Relaxed structures from a DFT study of these cases:
- an O vacancy with added 2 F near the interface of amorphous HfO2 on amorphous In2O3
- an O vacancy near the interface of amorphous HfO2 on amorphous In2O3

They can include metastable forms and reference structures, such as a clean host or a free molecule. Learned potentials proposed many of the starting structures, and made any amorphous part.

A periodic cell (F2Hf40In52O157, charge +1, net moment 1 μB), relaxed in r2SCAN:
251
Lattice="11 0 0 0 11 0 0 0 26.2338" pbc="T T T"
O 10.89 9.486 0.008
Hf 7.717 8.144 0.222
O 5.842 9.467 0.232
Hf 5.554 5.498 0.327
O 9.524 7.141 0.261
O 10.995 4.575 0.419
O 1.081 0.828 0.549
O 3.872 6.474 0.523
In 9.838 0.229 0.612
In 1.793 5.715 0.641
O 7.741 0.862 0.723
O 2.73 3.688 0.971
O 2.81 9.687 1.095
In 5.741 0.343 1.373
In 0.782 2.901 1.401
In 4.331 8.304 1.437
O 3.795 1.279 1.57
O 6.495 7.198 1.646
O 8.678 9.335 1.666
O 9.923 1.975 1.862
In 10.727 8.342 1.918
In 7.95 2.861 2.037
O 5.574 4.614 2.093
O 1.523 7.29 2.11
In 2.146 0.149 2.442
O 6.115 2.021 2.617
In 4.195 3.065 2.691
O 1.05 4.781 2.885
O 8.268 4.72 3.016
O 0.213 10.199 3.08
O 5.644 10.143 3.188
O 1.401 1.957 3.271
In 7.5 9.147 3.336
In 6.511 5.922 3.448
O 4.267 7.484 3.399
In 10.169 5.324 3.608
O 10.015 7.441 3.732
In 2.372 6.438 3.81
In 10.311 1.389 3.883
O 8.272 1.964 4.06
O 3.514 4.495 4.179
In 6.366 0.926 4.534
O 7.165 7.552 4.516
O 2.713 10.536 4.468
O 4.371 1.975 4.623
O 10.441 3.397 4.695
In 1.579 3.602 4.665
In 4.261 9.02 4.857
O 7.925 10.408 4.921
In 0.838 9.592 5.056
O 2.268 8.033 5.306
O 6.446 4.971 5.395
In 8.341 3.547 5.492
O 1.283 5.57 5.583
O 10.739 0.462 5.682
O 9.268 5.462 5.693
In 8.977 7.493 5.652
In 4.826 3.679 5.801
In 3.232 0.851 6.095
O 5.142 10.656 6.123
O 6.721 2.356 6.189
O 1.86 2.55 6.442
O 10.392 8.869 6.457
O 4.662 7.863 6.631
In 9.027 10.536 6.641
In 2.662 6.682 6.998
In 10.776 4.943 7.078
In 6.058 6.282 7.12
O 4.212 5.146 7.232
O 7.607 7.848 7.199
O 4.244 2.281 7.447
O 9.665 3.067 7.391
In 0.363 1.545 7.526
O 1.923 10.859 7.526
In 6.03 1.287 7.811
In 5.795 9.258 7.846
O 7.455 10.719 8.06
O 1.598 4.999 8.165
O 10.149 6.544 8.305
O 10.173 0.039 8.385
In 2.97 3.539 8.502
O 7.311 5.109 8.572
O 1.771 7.657 8.588
In 0.352 9.153 8.562
O 4.772 10.842 8.956
In 8.292 7.116 9.107
O 5.974 7.577 9.12
In 8.694 3.429 9.29
O 1.526 2.101 9.359
In 2.694 0.226 9.514
O 6.669 2.33 9.533
In 0.753 6.086 9.75
O 9.559 8.814 9.737
O 10.434 4.382 9.87
In 8.702 10.774 9.984
In 6.037 4.437 10.136
O 4.046 4.132 10.154
O 1.38 9.86 10.349
O 9.388 1.782 10.605
In 5.701 0.745 10.771
O 6.805 9.963 10.848
In 0.375 2.977 11.033
O 3.724 1.077 11.148
O 7.822 4.201 11.245
O 7.914 7.215 11.22
In 5.738 7.925 11.155
O 3.625 7.391 11.382
O 1.618 4.796 11.487
O 0.459 7.197 11.507
O 5.712 5.784 11.775
In 3.626 5.286 11.926
In 9.649 8.254 11.857
In 2.048 8.601 11.926
O 9.136 10.329 12.099
In 8.336 2.556 12.38
O 6.741 1.206 12.491
F 2.001 10.674 12.74
O 0.996 1.878 12.757
O 10.164 3.752 12.836
In 7.658 5.722 12.787
In 3.148 1.852 12.936
In 0.205 5.556 12.992
O 5.835 8.741 13.129
In 10.738 0.073 13.184
O 4.336 3.505 13.152
In 7.255 10.286 13.212
O 9.428 6.752 13.45
O 0.057 9.014 13.458
O 3.067 8.648 13.837
O 9.336 1.584 13.995
O 7.211 3.665 14.144
O 3.894 5.858 14.149
O 1.402 4.184 14.307
O 6.469 6.237 14.505
Hf 4.724 7.735 14.497
O 3.782 0.755 14.608
Hf 0.137 2.709 14.598
Hf 5.271 4.303 14.77
O 0.736 6.603 14.794
O 8.493 9.164 14.774
In 2.288 10.255 14.855
O 0.618 0.531 15.109
O 6.954 0.453 15.142
Hf 10.293 8.032 15.125
Hf 7.985 2.302 15.543
O 9.669 3.693 15.639
Hf 2.332 5.57 15.565
O 3.518 3.866 15.945
O 1.15 8.78 15.931
O 5.857 8.375 15.98
Hf 4.989 0.789 16.23
O 5.879 2.651 16.207
O 9.139 6.538 16.242
O 3.261 7.273 16.302
Hf 7.075 6.916 16.457
F 3.688 9.876 16.495
Hf 8.096 10.21 16.488
O 9.189 0.93 16.564
O 0.886 2.465 16.59
O 5.678 5.366 16.661
O 10.094 9.46 16.844
Hf 9.361 4.778 17.283
Hf 0.132 0.754 17.378
O 8.002 3.275 17.437
O 1.637 5.085 17.381
O 6.233 10.742 17.427
O 3.651 1.254 17.618
Hf 2.536 3.179 17.656
Hf 2.309 8.364 17.678
O 7.829 8.444 17.696
Hf 6.224 4.046 18.001
O 1.487 10.329 17.98
O 7.598 5.676 18.234
O 0.525 7.483 18.18
O 4.384 3.505 18.56
O 10.546 4.456 18.808
Hf 9.864 8.66 18.796
O 8.459 10.436 18.773
O 1.514 1.711 18.937
O 10.117 1.53 19.034
Hf 6.547 9.715 19.108
O 2.962 6.62 19.264
O 3.305 9.153 19.289
Hf 2.946 0.212 19.383
Hf 1.102 5.831 19.407
O 5.843 7.876 19.39
O 2.135 3.973 19.646
O 9.045 7.221 19.882
O 5.027 10.874 19.852
Hf 0.234 2.928 20.134
O 6.139 4.475 20.08
Hf 7.142 6.415 20.23
O 10.444 9.88 20.265
Hf 8.952 0.602 20.424
Hf 4.108 3.634 20.543
Hf 4.013 7.662 20.53
O 7.225 1.805 20.592
O 0.507 7.412 20.715
O 3.622 1.711 20.821
O 7.2 10.226 21.037
O 0.263 4.907 21.197
O 1.908 10.755 21.193
O 9.59 2.484 21.328
O 8.441 5.137 21.269
O 5.467 6.645 21.497
Hf 5.665 0.778 21.562
Hf 7.468 3.492 21.824
Hf 0.83 9.113 21.752
O 3.228 4.785 21.92
Hf 9.888 6.538 21.869
O 1.093 2.473 21.981
O 7.804 7.581 21.99
O 2.779 8.048 22.045
O 5.39 2.841 22.14
O 9.329 0.124 22.372
O 10.005 8.527 22.661
O 4.262 10.9 22.699
Hf 2.485 1.059 22.804
Hf 8.054 9.556 22.883
Hf 1.323 4.439 23.02
O 6.465 4.788 23.173
O 0.625 6.437 23.241
Hf 10.242 1.781 23.282
Hf 6.51 6.799 23.4
O 6.791 0.317 23.486
O 8.221 2.77 23.5
Hf 4.443 4.42 23.606
O 6.164 8.831 23.611
O 0.821 0.583 23.799
O 3.004 2.837 23.769
O 1.16 9.02 23.83
O 9.179 6.275 23.896
O 10.767 3.652 24.007
O 4.583 6.448 23.979
Hf 2.628 7.304 24.029
O 2.529 5.224 24.471
Hf 5.037 10.295 24.525
Hf 10.478 7.862 24.705
O 3.153 0.444 24.839
O 8.575 9.009 24.801
O 3.53 8.921 24.899
O 9.373 1.112 25.006
Hf 7.449 1.776 25.102
In 9.415 4.755 25.34
O 6.896 6.552 25.427
O 4.996 3.892 25.488
O 5.502 1.128 25.559
O 1.285 7.346 25.62
Hf 1.796 10.104 25.554
In 3.565 2.251 25.858
O 7.862 3.581 26.176

A periodic cell (F2Hf40In52O157, charge +1, net moment 1 μB), relaxed in HSE06:
251
Lattice="11 0 0 0 11 0 0 0 26.2338" pbc="T T T"
O 10.86 9.498 0.022
Hf 7.699 8.119 0.247
O 9.508 7.162 0.293
O 5.768 9.441 0.298
O 10.988 4.549 0.428
Hf 5.593 5.488 0.366
O 3.887 6.435 0.512
In 9.814 0.227 0.64
O 1.043 0.851 0.569
In 1.792 5.678 0.581
O 7.724 0.852 0.745
O 2.711 3.67 0.983
O 2.723 9.72 1.087
In 5.725 0.33 1.41
In 0.765 2.895 1.424
In 4.179 8.298 1.353
O 3.787 1.282 1.608
O 6.562 7.072 1.629
O 8.644 9.33 1.694
O 9.913 1.948 1.912
In 10.733 8.315 1.904
In 7.953 2.832 2.055
O 5.585 4.592 2.136
O 1.525 7.233 2.068
In 2.116 0.159 2.457
O 6.125 2.006 2.642
In 4.212 3.059 2.712
O 1.041 4.75 2.91
O 8.315 4.674 3.041
O 0.229 10.15 3.081
O 1.374 1.95 3.294
O 4.204 7.586 3.335
O 5.668 10.205 3.267
In 6.608 5.888 3.438
In 7.498 9.198 3.372
In 10.193 5.314 3.632
O 10.075 7.418 3.743
In 2.376 6.438 3.784
In 10.311 1.424 3.939
O 8.279 1.981 4.105
O 3.509 4.5 4.178
O 7.219 7.548 4.475
O 2.689 10.556 4.516
In 6.37 0.95 4.569
O 4.376 2.002 4.654
In 1.599 3.598 4.671
O 10.463 3.405 4.769
In 4.239 9.052 4.838
In 0.818 9.562 5.035
O 7.925 10.427 4.965
O 2.26 8.023 5.294
O 6.445 4.996 5.398
In 8.341 3.562 5.512
O 1.3 5.568 5.581
In 8.996 7.492 5.64
O 10.753 0.448 5.701
O 9.268 5.466 5.692
In 4.831 3.713 5.802
In 3.239 0.863 6.132
O 6.723 2.387 6.21
O 5.119 10.686 6.163
O 1.86 2.532 6.449
O 10.395 8.864 6.46
O 4.67 7.912 6.607
In 9.048 10.523 6.663
In 10.798 4.923 7.036
In 2.645 6.711 6.989
In 6.051 6.326 7.107
O 4.211 5.199 7.213
O 7.619 7.842 7.184
O 4.257 2.33 7.448
O 9.692 3.073 7.42
In 0.386 1.544 7.547
O 1.941 10.873 7.636
In 6.043 1.337 7.838
In 5.78 9.315 7.835
O 1.613 5.017 8.148
O 7.46 10.746 8.051
O 10.124 6.442 8.322
O 10.196 0.051 8.399
In 2.996 3.584 8.501
O 7.3 5.137 8.558
O 1.743 7.674 8.596
In 0.431 9.245 8.615
O 4.779 10.923 8.991
In 8.305 7.127 9.07
O 5.947 7.656 9.102
In 8.759 3.458 9.309
O 1.607 2.111 9.392
In 2.741 0.271 9.606
O 6.674 2.341 9.568
In 0.725 6.059 9.727
O 9.609 8.825 9.707
O 10.522 4.308 9.909
In 8.703 10.775 9.982
O 4.088 4.122 10.148
In 6.076 4.44 10.118
O 1.432 9.934 10.505
O 9.396 1.764 10.594
In 5.718 0.764 10.808
O 6.826 10.002 10.822
In 0.485 2.921 11.07
In 5.778 7.956 11.136
O 7.883 4.233 11.206
O 7.935 7.23 11.167
O 3.749 0.882 11.372
O 1.669 4.792 11.478
O 0.467 7.168 11.477
O 3.665 7.435 11.567
O 5.741 5.811 11.709
In 9.672 8.249 11.805
In 3.66 5.302 11.907
In 2.014 8.583 11.982
O 9.133 10.292 12.092
In 8.379 2.583 12.336
O 6.791 1.227 12.502
O 1.141 1.638 12.757
O 10.3 3.661 12.777
In 7.656 5.746 12.76
In 0.224 5.523 12.955
In 3.285 1.911 13.067
O 4.394 3.584 13.118
O 5.88 8.771 13.094
In 10.668 0.048 13.233
In 7.269 10.318 13.227
O 9.443 6.773 13.39
O 0.182 9.048 13.372
O 3.103 9.048 13.756
O 9.374 1.599 13.956
O 7.324 3.784 14.028
O 3.862 5.939 14.119
O 1.462 4.14 14.252
Hf 4.654 7.825 14.4
O 6.452 6.275 14.452
Hf 0.194 2.686 14.587
O 0.715 6.591 14.715
O 8.552 9.247 14.723
O 3.824 0.852 14.781
Hf 5.325 4.408 14.751
O 0.609 0.522 15.111
Hf 10.277 8.018 15.086
In 2.327 10.396 15.055
O 7.002 0.525 15.178
Hf 8.023 2.375 15.457
Hf 2.314 5.574 15.537
O 9.763 3.744 15.558
O 5.917 2.784 15.947
O 3.506 3.927 15.938
O 5.759 8.319 15.916
O 1.113 8.803 15.926
O 9.107 6.582 16.172
O 3.136 7.35 16.209
Hf 5.096 0.979 16.425
Hf 7.017 6.921 16.44
O 9.208 0.981 16.547
Hf 8.118 10.258 16.481
O 0.888 2.464 16.579
O 5.702 5.358 16.635
F 3.603 9.873 16.654
O 10.073 9.434 16.82
Hf 9.398 4.828 17.209
O 8.044 3.386 17.265
O 1.555 5.118 17.341
O 6.176 10.552 17.32
Hf 0.097 0.816 17.442
O 3.573 1.34 17.657
Hf 2.51 3.243 17.664
Hf 2.26 8.374 17.7
O 7.802 8.449 17.666
Hf 6.233 3.989 18.015
O 1.423 10.354 18.006
F 6.111 1.93 18.233
O 7.598 5.677 18.227
O 0.454 7.491 18.168
O 4.281 3.805 18.537
O 10.497 4.478 18.805
Hf 9.813 8.668 18.784
O 8.427 10.457 18.755
O 1.454 1.749 18.954
O 10.056 1.564 19.06
Hf 6.518 9.711 19.082
O 2.884 6.687 19.21
O 3.236 9.178 19.315
Hf 2.897 0.236 19.388
Hf 1.038 5.848 19.398
O 5.812 7.882 19.383
O 2.07 4.009 19.651
O 8.993 7.252 19.898
O 4.995 10.849 19.85
O 6.161 4.424 20.084
Hf 0.185 2.959 20.152
Hf 7.125 6.398 20.21
O 10.403 9.888 20.26
Hf 8.922 0.597 20.455
Hf 4.088 3.667 20.525
Hf 3.968 7.674 20.504
O 7.239 1.794 20.737
O 0.454 7.422 20.705
O 3.621 1.733 20.782
O 7.183 10.229 21.035
O 0.212 4.916 21.204
O 1.869 10.785 21.209
O 8.406 5.149 21.292
O 9.591 2.464 21.371
O 5.421 6.623 21.447
Hf 5.635 0.784 21.54
Hf 0.787 9.123 21.743
Hf 7.42 3.514 21.877
O 3.196 4.777 21.918
Hf 9.853 6.546 21.884
O 1.085 2.491 21.988
O 7.761 7.572 22.025
O 2.739 8.077 22.018
O 5.346 2.862 22.148
O 9.316 0.108 22.398
O 9.971 8.52 22.667
O 4.241 10.945 22.721
Hf 2.466 1.089 22.809
Hf 8.016 9.555 22.897
Hf 1.302 4.447 23.01
O 6.413 4.812 23.196
O 0.647 6.46 23.198
Hf 10.22 1.777 23.302
Hf 6.397 6.833 23.374
O 6.769 0.321 23.525
O 8.209 2.794 23.548
Hf 4.398 4.423 23.619
O 6.106 8.861 23.604
O 0.819 0.599 23.827
O 2.981 2.85 23.788
O 1.111 9.035 23.829
O 9.247 6.247 23.939
O 4.487 6.475 23.905
O 10.767 3.64 24.015
Hf 2.563 7.322 24.005
O 2.489 5.228 24.48
Hf 4.995 10.316 24.539
Hf 10.444 7.863 24.716
O 8.535 8.986 24.808
O 3.139 0.478 24.86
O 3.468 8.947 24.908
O 9.357 1.108 25.032
Hf 7.434 1.758 25.12
In 9.42 4.7 25.338
O 6.831 6.587 25.386
O 4.983 3.903 25.497
Hf 1.738 10.161 25.53
O 5.487 1.117 25.605
O 1.24 7.323 25.61
In 3.571 2.262 25.883
O 7.857 3.578 26.212

A periodic cell (F2Hf40In52O157, charge +1, net moment 1 μB), relaxed in HSE06:
251
Lattice="11 0 0 0 11 0 0 0 26.2338" pbc="T T T"
O 10.88 9.486 0.024
O 9.516 7.156 0.297
Hf 7.714 8.117 0.252
O 5.789 9.452 0.272
O 10.996 4.536 0.419
Hf 5.544 5.518 0.354
O 3.848 6.467 0.526
In 9.83 0.222 0.62
O 1.06 0.843 0.552
O 7.743 0.831 0.721
In 1.771 5.69 0.658
O 2.721 3.674 0.973
O 2.758 9.718 1.085
In 5.741 0.343 1.388
In 0.779 2.88 1.401
In 4.236 8.313 1.394
O 3.8 1.289 1.588
O 6.5 7.131 1.629
O 8.656 9.319 1.698
O 9.92 1.944 1.889
In 10.726 8.339 1.93
In 7.968 2.849 2.038
O 5.576 4.617 2.115
O 1.515 7.274 2.099
In 2.132 0.161 2.447
O 6.137 2.025 2.609
In 4.214 3.073 2.695
O 1.05 4.782 2.889
O 8.318 4.72 2.958
O 0.228 10.177 3.089
O 5.671 10.21 3.229
O 1.386 1.961 3.273
In 6.606 5.895 3.429
O 4.206 7.589 3.366
In 7.492 9.2 3.369
In 10.184 5.316 3.613
O 10.069 7.418 3.749
In 2.369 6.465 3.807
In 10.313 1.424 3.913
O 8.281 2.011 4.087
O 3.51 4.511 4.17
In 6.375 0.964 4.544
O 7.224 7.548 4.468
O 2.701 10.567 4.485
O 4.391 2.017 4.63
O 10.463 3.412 4.726
In 1.596 3.615 4.655
In 4.238 9.06 4.859
O 7.929 10.449 4.942
In 0.836 9.602 5.054
O 2.262 8.047 5.314
O 6.457 4.992 5.391
In 8.36 3.547 5.543
O 1.306 5.578 5.585
In 9.002 7.489 5.639
O 10.735 0.469 5.688
O 9.274 5.46 5.685
In 4.831 3.722 5.795
In 3.243 0.886 6.095
O 5.128 10.691 6.127
O 6.726 2.38 6.203
O 1.856 2.553 6.425
O 10.392 8.881 6.453
O 4.682 7.908 6.615
In 9.036 10.538 6.652
In 2.657 6.696 6.991
In 10.795 4.95 7.055
In 6.061 6.318 7.109
O 4.217 5.197 7.21
O 7.626 7.836 7.174
O 4.252 2.333 7.438
O 9.683 3.093 7.418
In 0.382 1.549 7.529
O 1.946 10.902 7.54
In 6.031 1.321 7.817
In 5.794 9.302 7.832
O 7.459 10.742 8.048
O 1.593 4.995 8.17
O 10.131 6.497 8.311
O 10.187 0.049 8.384
In 2.974 3.56 8.508
O 7.301 5.128 8.584
O 1.731 7.644 8.56
In 0.375 9.185 8.568
O 4.788 10.886 8.951
In 8.298 7.135 9.086
O 5.993 7.636 9.099
In 8.714 3.455 9.313
O 1.543 2.119 9.368
In 2.72 0.257 9.518
O 6.67 2.345 9.538
In 0.731 6.083 9.742
O 9.582 8.823 9.724
O 10.44 4.385 9.928
In 8.711 10.778 9.984
O 4.062 4.153 10.14
In 6.05 4.438 10.134
O 1.451 9.847 10.314
O 9.38 1.79 10.602
In 5.72 0.761 10.776
O 6.819 9.988 10.832
In 0.395 2.982 11.055
In 5.756 7.934 11.132
O 3.747 1.059 11.173
O 7.929 7.228 11.193
O 7.819 4.201 11.264
O 3.654 7.395 11.378
O 1.631 4.811 11.497
O 0.476 7.208 11.499
O 5.723 5.798 11.748
In 9.664 8.252 11.843
In 3.639 5.293 11.912
In 2.077 8.595 11.894
O 9.148 10.32 12.094
In 8.35 2.559 12.386
O 6.772 1.196 12.487
F 1.948 10.649 12.724
O 1.016 1.875 12.762
O 10.181 3.745 12.845
In 7.651 5.745 12.763
In 3.159 1.863 12.939
In 0.211 5.554 12.992
O 4.332 3.516 13.14
O 5.852 8.739 13.102
In 10.723 0.059 13.214
In 7.265 10.282 13.206
O 9.423 6.741 13.421
O 0.021 9.006 13.471
O 3.073 8.663 13.812
O 9.344 1.578 13.993
O 3.889 5.858 14.141
O 7.205 3.643 14.155
O 1.399 4.182 14.313
O 6.463 6.223 14.485
Hf 4.725 7.731 14.462
O 3.778 0.759 14.602
Hf 0.141 2.708 14.597
Hf 5.272 4.3 14.765
O 0.719 6.594 14.79
O 8.473 9.152 14.773
In 2.296 10.257 14.831
O 6.955 0.444 15.146
O 0.629 0.518 15.11
Hf 10.27 8.012 15.113
Hf 7.983 2.291 15.544
O 9.666 3.673 15.649
Hf 2.324 5.571 15.558
O 3.522 3.874 15.943
O 1.144 8.785 15.926
O 5.836 8.352 15.957
Hf 4.988 0.778 16.23
O 5.876 2.64 16.211
O 9.114 6.516 16.23
O 3.228 7.286 16.283
Hf 7.062 6.909 16.449
F 3.678 9.887 16.481
Hf 8.099 10.198 16.49
O 9.196 0.914 16.564
O 0.895 2.455 16.586
O 5.684 5.354 16.647
O 10.08 9.424 16.839
Hf 9.347 4.765 17.281
Hf 0.137 0.753 17.381
O 7.992 3.267 17.435
O 1.645 5.08 17.378
O 6.234 10.732 17.426
O 3.655 1.248 17.62
Hf 2.54 3.178 17.65
Hf 2.304 8.358 17.687
O 7.806 8.436 17.691
Hf 6.217 4.039 17.996
O 1.478 10.318 17.991
O 7.584 5.667 18.233
O 0.515 7.474 18.175
O 4.382 3.5 18.565
O 10.545 4.447 18.796
Hf 9.855 8.648 18.8
O 8.458 10.416 18.78
O 1.518 1.71 18.93
O 10.124 1.511 19.04
Hf 6.543 9.708 19.109
O 2.94 6.648 19.256
O 3.319 9.159 19.275
Hf 2.944 0.21 19.385
Hf 1.093 5.822 19.396
O 5.838 7.875 19.405
O 2.134 3.97 19.64
O 9.014 7.227 19.892
O 5.032 10.869 19.864
Hf 0.235 2.919 20.131
O 6.135 4.462 20.079
Hf 7.131 6.405 20.242
O 10.437 9.868 20.27
Hf 8.958 0.582 20.432
Hf 4.111 3.618 20.546
Hf 3.999 7.671 20.529
O 7.234 1.792 20.619
O 0.475 7.405 20.703
O 3.619 1.698 20.827
O 7.204 10.215 21.043
O 0.257 4.89 21.185
O 1.906 10.738 21.199
O 9.607 2.45 21.333
O 8.435 5.126 21.272
O 5.445 6.644 21.489
Hf 5.677 0.762 21.572
Hf 7.453 3.488 21.838
Hf 0.815 9.097 21.758
O 3.229 4.763 21.917
Hf 9.883 6.524 21.878
O 1.1 2.461 21.977
O 7.792 7.552 22.023
O 2.756 8.052 22.038
O 5.389 2.828 22.138
O 9.33 0.098 22.381
O 9.992 8.502 22.671
O 4.265 10.904 22.714
Hf 2.497 1.059 22.796
Hf 8.046 9.539 22.897
Hf 1.327 4.427 23.002
O 6.442 4.793 23.165
O 0.654 6.43 23.198
Hf 10.245 1.758 23.28
Hf 6.451 6.808 23.402
O 6.789 0.304 23.499
O 8.224 2.756 23.503
Hf 4.424 4.415 23.619
O 6.141 8.838 23.61
O 0.837 0.568 23.801
O 3.012 2.828 23.772
O 1.129 9.002 23.846
O 9.243 6.236 23.931
O 10.78 3.624 23.996
O 4.541 6.453 23.966
Hf 2.586 7.293 24.03
O 2.522 5.207 24.453
Hf 5.016 10.289 24.543
Hf 10.459 7.844 24.725
O 3.157 0.462 24.849
O 8.553 8.976 24.81
O 3.486 8.931 24.905
O 9.381 1.093 25.008
Hf 7.458 1.748 25.106
In 9.438 4.688 25.325
O 6.867 6.556 25.413
O 4.997 3.903 25.5
Hf 1.763 10.145 25.532
O 5.506 1.115 25.575
O 1.246 7.282 25.614
In 3.584 2.257 25.87
O 7.897 3.539 26.177

A periodic cell (F2Hf40In52O157), relaxed in HSE06:
251
Lattice="11 0 0 0 11 0 0 0 26.2338" pbc="T T T"
O 10.879 9.515 0.022
O 7.824 3.67 0.059
O 9.537 7.162 0.311
Hf 7.728 8.12 0.264
O 5.793 9.457 0.304
O 0.021 4.558 0.419
Hf 5.664 5.448 0.373
In 1.845 5.672 0.515
O 3.953 6.414 0.516
O 1.085 0.871 0.579
In 9.864 0.236 0.699
O 7.757 0.876 0.829
O 2.73 3.673 1.018
O 2.74 9.715 1.082
In 4.196 8.29 1.321
In 5.727 0.339 1.429
In 0.779 2.921 1.453
O 3.788 1.279 1.631
O 6.624 7.058 1.648
O 8.668 9.347 1.699
O 9.935 1.979 1.948
In 10.766 8.293 1.881
O 1.551 7.196 2.042
In 7.949 2.84 2.09
O 5.597 4.59 2.167
In 2.122 0.16 2.455
O 6.116 2.009 2.678
In 4.207 3.067 2.723
O 1.017 4.729 2.937
O 0.247 10.13 3.056
O 8.297 4.653 3.157
O 1.379 1.947 3.325
O 4.23 7.58 3.318
O 5.669 10.203 3.279
In 7.512 9.209 3.366
In 6.579 5.913 3.465
In 10.194 5.331 3.669
In 2.391 6.428 3.764
O 10.092 7.434 3.751
In 10.317 1.459 3.97
O 8.278 1.969 4.126
O 3.501 4.523 4.188
O 7.224 7.57 4.483
O 2.688 10.549 4.515
In 6.354 0.95 4.586
O 4.345 2.023 4.666
In 1.599 3.604 4.691
O 10.458 3.419 4.83
In 4.242 9.053 4.817
In 0.81 9.548 5.016
O 7.912 10.424 4.976
O 2.257 8.011 5.264
O 6.411 5.028 5.427
In 8.297 3.597 5.478
O 1.275 5.573 5.587
O 10.748 0.436 5.698
O 9.245 5.482 5.711
In 8.986 7.505 5.652
In 4.81 3.728 5.819
In 3.219 0.866 6.13
O 6.697 2.413 6.208
O 5.116 10.716 6.159
O 1.842 2.534 6.463
O 10.393 8.869 6.462
O 4.659 7.938 6.59
In 9.036 10.528 6.664
In 10.767 4.897 7.036
In 2.608 6.706 6.976
In 6.015 6.347 7.137
O 4.175 5.214 7.225
O 7.611 7.853 7.195
O 9.663 3.06 7.446
In 0.353 1.547 7.547
O 4.234 2.341 7.455
O 1.916 10.877 7.615
In 6.02 1.347 7.832
In 5.762 9.329 7.834
O 7.437 10.759 8.044
O 1.571 4.993 8.156
O 10.107 6.435 8.315
O 10.166 0.048 8.403
In 2.955 3.569 8.512
O 7.276 5.129 8.581
O 1.708 7.66 8.576
In 0.395 9.23 8.601
O 4.74 10.93 8.968
In 8.295 7.117 9.069
O 5.906 7.639 9.067
In 8.706 3.445 9.324
O 1.544 2.11 9.386
In 2.696 0.273 9.582
O 6.643 2.344 9.569
In 0.697 6.04 9.728
O 9.584 8.82 9.706
O 10.446 4.325 9.947
In 8.653 10.762 9.978
In 6.036 4.436 10.13
O 4.052 4.098 10.154
O 1.407 9.914 10.46
O 9.337 1.76 10.617
In 5.654 0.752 10.801
O 6.75 9.98 10.771
In 0.391 2.899 11.07
O 7.901 7.239 11.148
In 5.715 7.949 11.101
O 3.68 0.914 11.335
O 7.818 4.228 11.263
O 3.603 7.386 11.402
O 1.626 4.75 11.493
O 0.44 7.143 11.47
O 5.702 5.824 11.694
In 9.651 8.233 11.812
In 3.624 5.292 11.905
In 2.001 8.551 11.916
O 9.053 10.263 12.072
In 8.29 2.573 12.379
O 6.735 1.184 12.481
O 1.037 1.618 12.717
In 7.604 5.795 12.748
O 10.221 3.654 12.809
In 3.153 1.982 12.999
In 0.179 5.503 12.964
O 4.381 3.562 13.097
O 5.871 8.703 13.074
In 7.215 10.279 13.229
In 10.541 0.035 13.254
O 0.18 9.063 13.315
O 9.417 6.76 13.38
O 3.142 8.979 13.656
O 9.268 1.576 13.976
O 7.197 3.655 14.127
O 3.851 5.9 14.087
O 1.438 4.081 14.246
Hf 4.655 7.781 14.438
O 6.413 6.225 14.458
O 3.69 0.823 14.643
Hf 0.105 2.682 14.585
O 0.682 6.516 14.746
O 8.62 9.273 14.7
Hf 5.285 4.326 14.794
In 2.2 10.345 14.841
O 6.898 0.416 15.139
O 0.529 0.568 15.079
Hf 10.347 8.057 15.136
Hf 7.933 2.288 15.536
Hf 2.316 5.544 15.522
O 9.652 3.684 15.593
O 1.113 8.876 15.769
O 3.482 3.861 15.883
O 5.877 8.374 15.857
O 5.845 2.631 16.147
O 9.08 6.55 16.201
O 3.254 7.281 16.187
Hf 4.963 0.795 16.266
F 3.664 9.916 16.448
Hf 7.022 6.875 16.454
Hf 8.063 10.155 16.49
O 9.124 0.896 16.558
O 0.817 2.489 16.582
O 5.724 5.292 16.629
O 9.959 9.352 16.904
Hf 9.322 4.778 17.252
Hf 0.033 0.831 17.421
O 7.992 3.28 17.365
O 1.652 5.13 17.369
Hf 2.153 8.461 17.414
O 6.199 10.692 17.425
O 3.598 1.313 17.624
Hf 2.502 3.184 17.645
O 7.702 8.418 17.707
O 1.414 10.412 17.892
Hf 6.198 3.945 18.089
O 0.535 7.475 18.124
O 7.584 5.634 18.244
O 4.213 3.892 18.463
O 10.512 4.479 18.78
O 8.452 10.389 18.83
O 1.409 1.699 18.924
Hf 9.867 8.664 18.851
F 5.941 2.069 18.995
O 9.998 1.582 19.05
Hf 6.535 9.668 19.102
O 3.03 9.024 19.195
Hf 2.811 0.162 19.323
Hf 1.099 5.84 19.39
O 5.774 7.853 19.378
O 2.011 3.927 19.636
O 3.044 6.297 19.612
O 4.839 10.656 19.792
O 8.964 7.258 19.905
Hf 0.172 2.947 20.14
O 6.082 4.538 20.088
Hf 7.087 6.412 20.235
O 10.48 9.944 20.276
Hf 8.932 0.586 20.509
Hf 3.997 3.844 20.461
Hf 3.961 7.708 20.504
O 3.601 1.807 20.62
O 0.417 7.457 20.637
O 7.319 1.799 21.002
O 7.126 10.288 21.04
Hf 5.483 0.99 21.16
O 0.201 4.929 21.191
O 1.958 10.777 21.224
O 8.38 5.134 21.306
O 9.686 2.401 21.413
O 5.41 6.664 21.496
Hf 0.812 9.118 21.746
Hf 9.839 6.554 21.869
O 1.145 2.517 21.993
O 5.255 3.009 22.048
Hf 7.354 3.575 21.995
O 3.114 4.79 21.985
O 7.759 7.555 22.044
O 2.733 8.135 22.03
O 9.328 0.089 22.449
O 9.978 8.516 22.649
O 4.481 0.232 22.707
Hf 2.519 1.137 22.793
Hf 7.998 9.578 22.931
Hf 1.28 4.475 23.011
O 0.664 6.504 23.164
Hf 10.264 1.765 23.34
O 6.392 4.836 23.295
Hf 6.36 6.88 23.389
O 6.048 8.881 23.541
O 8.196 2.801 23.609
Hf 4.362 4.441 23.628
O 0.879 0.609 23.816
O 2.98 2.862 23.843
O 1.102 9.055 23.831
O 9.293 6.224 23.944
O 4.453 6.489 23.907
O 7.008 0.145 23.95
O 10.761 3.64 24.02
Hf 2.567 7.353 23.995
O 2.451 5.248 24.52
Hf 5.062 10.382 24.531
Hf 10.454 7.859 24.699
O 3.184 0.468 24.823
O 8.552 8.909 24.794
O 3.492 8.974 24.883
O 9.454 1.197 25.127
Hf 7.481 1.723 25.188
In 9.424 4.689 25.359
O 6.825 6.626 25.393
O 4.953 3.925 25.511
Hf 1.768 10.164 25.515
O 1.262 7.359 25.609
O 5.486 1.187 25.662
In 3.571 2.26 25.9
